Relaxed structures from a DFT study of a vacancy of Si next to a vacancy of Si in Si (Fd-3m)

They can include metastable forms, forms that only their symmetry keeps from distorting, and reference structures, such as a clean host or a free molecule. Many lattices were held, and may come from another functional. Learned potentials proposed many of the starting structures, and made any amorphous part.

A supercell with the defect (214 Si atoms, charge +1, net moment 1 μB), relaxed in HSE06:
214
Lattice="16.3327 0 0 0 0 16.3327 0 -16.3327 0" pbc="T T T"
Si 0.687 -15.659 0.684
Si 6.129 -15.656 0.664
Si 11.593 -15.661 0.705
Si 3.406 -12.937 0.664
Si 8.854 -12.934 0.674
Si 14.3 -12.948 0.703
Si 0.685 -10.209 0.688
Si 6.127 -10.209 0.667
Si 11.573 -10.212 0.687
Si 3.404 -7.47 0.665
Si 8.847 -7.486 0.68
Si 14.294 -7.481 0.695
Si 6.121 -4.757 0.67
Si 11.571 -4.763 0.693
Si 0.681 -4.748 0.691
Si 3.402 -2.038 0.675
Si 8.849 -2.046 0.678
Si 14.299 -2.039 0.696
Si 4.778 -14.285 2.025
Si 10.221 -14.291 2.042
Si 2.053 -11.582 2.041
Si 7.497 -11.563 2.03
Si 4.769 -8.833 2.021
Si 10.215 -8.842 2.045
Si 2.041 -6.114 2.044
Si 7.491 -6.113 2.036
Si 4.762 -3.396 2.04
Si 2.054 -0.678 2.049
Si 7.493 -0.675 2.034
Si 15.672 -14.31 2.07
Si 12.938 -11.573 2.05
Si 15.657 -8.84 2.055
Si 12.939 -6.113 2.061
Si 10.234 -3.393 2.065
Si 15.662 -3.386 2.066
Si 12.983 -0.678 2.097
Si 8.863 -15.656 3.398
Si 3.418 -15.636 3.39
Si 0.693 -12.942 3.421
Si 6.14 -12.924 3.387
Si 11.589 -12.941 3.411
Si 3.412 -10.198 3.377
Si 8.861 -10.209 3.401
Si 14.3 -10.21 3.411
Si 0.689 -7.47 3.419
Si 6.136 -7.483 3.391
Si 11.578 -7.481 3.41
Si 3.415 -4.758 3.411
Si 8.858 -4.757 3.407
Si 14.309 -4.75 3.431
Si 0.703 -2.028 3.432
Si 6.135 -2.046 3.392
Si 14.382 -15.673 3.499
Si 11.626 -2.043 3.456
Si 7.503 -14.285 4.749
Si 4.794 -11.533 4.733
Si 2.092 -14.286 4.794
Si 12.958 -14.304 4.781
Si 10.224 -11.572 4.766
Si 15.665 -11.575 4.771
Si 2.047 -8.855 4.751
Si 7.506 -8.833 4.758
Si 12.939 -8.844 4.772
Si 4.767 -6.13 4.759
Si 10.231 -6.106 4.772
Si 15.661 -6.103 4.797
Si 2.038 -3.393 4.794
Si 7.487 -3.396 4.766
Si 4.777 -0.654 4.75
Si 10.224 -0.682 4.77
Si 13.029 -3.381 4.856
Si 15.82 -0.675 4.932
Si 11.595 -15.669 6.134
Si 6.138 -15.636 6.108
Si 14.326 -12.951 6.132
Si 3.436 -12.872 6.091
Si 8.864 -12.937 6.121
Si 0.685 -10.203 6.123
Si 6.15 -10.198 6.115
Si 11.584 -10.213 6.129
Si 3.418 -7.512 6.108
Si 8.862 -7.47 6.124
Si 14.299 -7.479 6.137
Si 6.116 -4.759 6.112
Si 11.599 -4.745 6.144
Si 3.448 -2.033 6.08
Si 8.852 -2.038 6.125
Si 0.708 -4.75 6.188
Si 0.944 -15.652 6.329
Si 14.464 -2.048 6.296
Si 4.734 -14.285 7.434
Si 10.22 -14.306 7.486
Si 15.716 -14.306 7.513
Si 2.049 -11.558 7.478
Si 7.486 -11.582 7.474
Si 12.947 -11.585 7.494
Si 4.776 -8.854 7.48
Si 15.652 -8.852 7.489
Si 10.216 -8.844 7.489
Si 2.056 -6.171 7.471
Si 7.483 -6.114 7.486
Si 12.951 -6.111 7.498
Si 4.734 -3.394 7.489
Si 10.213 -3.395 7.491
Si 7.479 -0.678 7.474
Si 12.962 -0.694 7.508
Si 15.866 -3.402 7.755
Si 3.199 -15.652 8.583
Si 8.843 -15.659 8.84
Si 14.32 -15.659 8.844
Si 6.106 -12.942 8.834
Si 11.572 -12.94 8.846
Si 3.404 -10.203 8.843
Si 8.839 -10.209 8.842
Si 6.108 -7.469 8.838
Si 3.338 -4.75 8.819
Si 8.836 -4.748 8.846
Si 6.095 -2.028 8.824
Si 0.668 -12.885 8.86
Si 14.28 -10.2 8.852
Si 0.674 -7.496 8.853
Si 11.57 -7.472 8.858
Si 14.324 -4.768 8.897
Si 11.577 -2.044 8.858
Si 1.772 -3.402 9.993
Si 4.596 -0.675 10.04
Si 2.015 -14.306 10.144
Si 7.457 -14.31 10.187
Si 12.939 -14.294 10.219
Si 4.756 -11.575 10.195
Si 10.193 -11.583 10.208
Si 15.638 -11.543 10.223
Si 2.038 -8.851 10.209
Si 12.906 -8.857 10.216
Si 7.471 -8.84 10.202
Si 15.619 -6.183 10.24
Si 4.73 -6.103 10.198
Si 10.193 -6.117 10.21
Si 7.461 -3.386 10.198
Si 12.919 -3.418 10.223
Si 10.204 -0.683 10.206
Si 15.607 -0.685 10.252
Si 3.231 -2.048 11.396
Si 0.683 -15.659 11.54
Si 6.028 -15.672 11.478
Si 3.395 -12.951 11.534
Si 0.631 -4.768 11.535
Si 11.568 -15.658 11.566
Si 8.825 -12.948 11.56
Si 14.288 -12.924 11.572
Si 0.675 -10.2 11.58
Si 6.116 -10.21 11.56
Si 11.549 -10.22 11.573
Si 3.391 -7.479 11.561
Si 8.832 -7.481 11.566
Si 14.261 -7.522 11.598
Si 11.553 -4.769 11.582
Si 6.096 -4.75 11.55
Si 14.278 -2.065 11.581
Si 8.831 -2.039 11.561
Si 4.672 -3.381 12.83
Si 4.746 -14.304 12.902
Si 10.198 -14.297 12.925
Si 15.641 -14.294 12.921
Si 2.034 -11.584 12.913
Si 7.477 -11.573 12.921
Si 12.919 -11.571 12.941
Si 4.756 -8.844 12.92
Si 10.195 -8.845 12.931
Si 2.029 -6.111 12.909
Si 7.466 -6.113 12.92
Si 12.916 -6.13 12.944
Si 10.193 -3.398 12.934
Si 15.637 -3.418 12.94
Si 2.019 -0.694 12.898
Si 7.43 -0.678 12.877
Si 12.921 -0.676 12.939
Si 15.643 -8.857 12.954
Si 6.072 -2.043 14.234
Si 3.393 -15.669 14.265
Si 8.822 -15.661 14.267
Si 14.294 -15.658 14.292
Si 0.682 -12.939 14.288
Si 6.116 -12.941 14.271
Si 11.564 -12.941 14.296
Si 3.398 -10.213 14.276
Si 8.841 -10.212 14.287
Si 14.286 -10.22 14.311
Si 0.669 -7.472 14.289
Si 6.117 -7.481 14.281
Si 11.559 -7.49 14.301
Si 8.834 -4.763 14.289
Si 14.278 -4.768 14.306
Si 3.383 -4.745 14.261
Si 0.669 -2.044 14.283
Si 11.562 -2.046 14.298
Si 2.042 -14.306 15.64
Si 7.485 -14.291 15.639
Si 4.762 -11.572 15.637
Si 2.038 -8.844 15.643
Si 7.483 -8.842 15.645
Si 4.755 -6.106 15.629
Si 2.036 -3.395 15.647
Si 7.462 -3.393 15.626
Si 4.757 -0.682 15.635
Si 12.935 -14.297 15.662
Si 10.208 -11.568 15.651
Si 15.652 -11.583 15.667
Si 12.928 -8.845 15.665
Si 10.202 -6.119 15.658
Si 15.649 -6.117 15.667
Si 12.926 -3.398 15.667
Si 10.206 -0.675 15.654
Si 15.654 -0.683 15.657

A supercell with the defect (214 Si atoms, charge +1, net moment 1 μB), relaxed in HSE06:
214
Lattice="16.3327 0 0 0 0 16.3327 0 -16.3327 0" pbc="T T T"
Si 3.378 -7.463 0.641
Si 6.057 -4.768 0.608
Si 3.388 -2.065 0.645
Si 0.678 -15.657 0.683
Si 6.112 -15.664 0.657
Si 11.56 -15.664 0.689
Si 3.395 -12.936 0.664
Si 8.838 -12.934 0.677
Si 14.284 -12.944 0.709
Si 0.666 -10.19 0.677
Si 6.115 -10.202 0.67
Si 11.555 -10.211 0.694
Si 8.831 -7.484 0.679
Si 14.276 -7.49 0.696
Si 0.665 -4.766 0.668
Si 11.557 -4.766 0.692
Si 8.816 -2.052 0.654
Si 14.291 -2.043 0.684
Si 4.759 -14.295 2.023
Si 10.206 -14.289 2.043
Si 2.035 -11.564 2.03
Si 7.48 -11.563 2.034
Si 4.752 -8.823 2.012
Si 2.033 -6.116 2.033
Si 7.455 -6.111 2.009
Si 4.753 -3.405 2.018
Si 10.203 -3.396 2.047
Si 15.651 -3.406 2.045
Si 2.039 -0.7 2.024
Si 7.483 -0.679 2.026
Si 15.651 -14.305 2.065
Si 12.927 -11.564 2.059
Si 10.199 -8.838 2.05
Si 15.647 -8.837 2.058
Si 12.924 -6.119 2.059
Si 12.933 -0.686 2.056
Si 3.404 -15.663 3.38
Si 8.853 -15.657 3.396
Si 14.299 -15.673 3.432
Si 0.684 -12.928 3.412
Si 6.125 -12.932 3.387
Si 11.572 -12.934 3.411
Si 3.404 -10.191 3.38
Si 8.847 -10.208 3.403
Si 14.294 -10.2 3.422
Si 0.68 -7.468 3.413
Si 6.12 -7.479 3.387
Si 11.571 -7.484 3.419
Si 3.4 -4.76 3.393
Si 8.85 -4.77 3.399
Si 14.298 -4.76 3.42
Si 0.685 -2.05 3.405
Si 11.595 -2.052 3.433
Si 6.128 -2.047 3.381
Si 4.769 -11.553 4.737
Si 4.778 -0.674 4.742
Si 2.054 -14.306 4.759
Si 7.497 -14.285 4.752
Si 12.939 -14.294 4.776
Si 10.215 -11.563 4.769
Si 15.658 -11.56 4.781
Si 2.039 -8.84 4.761
Si 7.493 -8.832 4.757
Si 12.941 -8.831 4.789
Si 4.761 -6.118 4.757
Si 10.24 -6.111 4.794
Si 15.66 -6.107 4.791
Si 2.053 -3.401 4.769
Si 7.498 -3.394 4.751
Si 12.989 -3.4 4.829
Si 10.224 -0.679 4.766
Si 15.673 -0.704 4.799
Si 0.694 -15.664 6.144
Si 11.592 -15.664 6.137
Si 6.141 -15.647 6.108
Si 3.414 -12.92 6.092
Si 8.863 -12.932 6.124
Si 14.3 -12.93 6.135
Si 0.69 -10.191 6.144
Si 6.14 -10.206 6.109
Si 11.579 -10.202 6.135
Si 3.422 -7.492 6.124
Si 8.862 -7.479 6.129
Si 6.144 -4.772 6.105
Si 3.414 -2.02 6.107
Si 8.868 -2.047 6.122
Si 14.312 -7.469 6.162
Si 11.641 -4.768 6.192
Si 0.704 -4.748 6.156
Si 14.394 -2.07 6.238
Si 4.8 -14.248 7.45
Si 10.226 -14.296 7.49
Si 15.664 -14.297 7.494
Si 2.048 -11.582 7.468
Si 7.512 -11.553 7.481
Si 12.939 -11.566 7.496
Si 4.77 -8.859 7.479
Si 10.238 -8.823 7.497
Si 15.664 -8.827 7.525
Si 2.03 -6.138 7.502
Si 7.492 -6.119 7.488
Si 4.794 -3.363 7.455
Si 10.231 -3.405 7.496
Si 2.097 -0.667 7.52
Si 7.507 -0.674 7.471
Si 12.963 -0.696 7.507
Si 13.055 -6.095 7.604
Si 15.843 -3.399 7.682
Si 3.519 -4.828 8.73
Si 8.869 -15.663 8.845
Si 3.441 -15.581 8.809
Si 0.684 -12.926 8.845
Si 6.157 -12.92 8.836
Si 3.425 -10.249 8.824
Si 8.869 -10.191 8.846
Si 6.126 -7.492 8.828
Si 8.856 -4.76 8.849
Si 6.142 -2.02 8.835
Si 14.328 -15.675 8.858
Si 11.585 -12.936 8.854
Si 14.298 -10.202 8.862
Si 0.712 -7.485 8.921
Si 11.608 -7.463 8.872
Si 11.605 -2.065 8.862
Si 14.506 -4.777 9.063
Si 0.974 -2.032 9.078
Si 2.048 -14.278 10.201
Si 7.49 -14.306 10.196
Si 12.947 -14.309 10.218
Si 4.781 -11.582 10.202
Si 10.22 -11.564 10.214
Si 15.649 -11.577 10.212
Si 2.063 -8.914 10.187
Si 7.488 -8.84 10.211
Si 12.958 -8.83 10.227
Si 4.747 -6.138 10.22
Si 10.217 -6.116 10.216
Si 7.481 -3.401 10.196
Si 12.974 -3.419 10.241
Si 4.73 -0.667 10.152
Si 10.225 -0.7 10.21
Si 15.718 -0.692 10.242
Si 15.933 -6.135 10.538
Si 3.171 -2.032 11.276
Si 3.328 -7.485 11.537
Si 6.093 -4.747 11.545
Si 6.105 -15.664 11.556
Si 11.567 -15.657 11.572
Si 0.664 -15.599 11.585
Si 3.405 -12.926 11.566
Si 8.837 -12.928 11.566
Si 14.277 -12.923 11.576
Si 0.672 -10.226 11.577
Si 6.106 -10.19 11.56
Si 11.572 -10.191 11.583
Si 8.836 -7.468 11.569
Si 14.335 -7.495 11.629
Si 11.581 -4.766 11.584
Si 8.845 -2.05 11.565
Si 14.312 -2.034 11.578
Si 1.71 -6.135 12.649
Si 4.568 -3.398 12.739
Si 4.756 -14.297 12.918
Si 10.184 -14.305 12.932
Si 15.633 -14.262 12.95
Si 2.038 -11.577 12.933
Si 7.468 -11.559 12.924
Si 12.899 -11.584 12.941
Si 4.724 -8.826 12.918
Si 10.192 -8.837 12.935
Si 7.458 -6.107 12.922
Si 12.922 -6.142 12.948
Si 10.205 -3.406 12.931
Si 2.007 -0.692 12.864
Si 7.451 -0.704 12.909
Si 12.932 -0.673 12.946
Si 15.611 -8.924 12.971
Si 15.585 -3.384 12.997
Si 3.186 -4.777 14.076
Si 0.62 -7.495 14.247
Si 6.012 -2.07 14.188
Si 3.392 -15.675 14.254
Si 8.818 -15.673 14.283
Si 14.281 -15.639 14.301
Si 0.674 -12.923 14.305
Si 6.114 -12.93 14.282
Si 11.54 -12.944 14.298
Si 14.253 -10.256 14.329
Si 3.388 -10.202 14.283
Si 8.828 -10.199 14.288
Si 6.087 -7.469 14.27
Si 11.553 -7.49 14.306
Si 8.829 -4.76 14.284
Si 14.267 -4.785 14.314
Si 0.672 -2.034 14.271
Si 11.565 -2.044 14.291
Si 4.646 -6.095 15.527
Si 2.031 -14.309 15.636
Si 7.474 -14.294 15.643
Si 4.753 -11.566 15.643
Si 2.022 -8.83 15.624
Si 7.46 -8.831 15.641
Si 2.009 -3.419 15.608
Si 7.421 -3.4 15.593
Si 4.742 -0.696 15.619
Si 10.194 -0.686 15.649
Si 12.913 -14.289 15.669
Si 10.19 -11.563 15.655
Si 15.641 -11.584 15.683
Si 12.913 -8.853 15.669
Si 10.191 -6.119 15.658
Si 15.634 -6.142 15.66
Si 12.914 -3.396 15.668
Si 15.636 -0.673 15.651
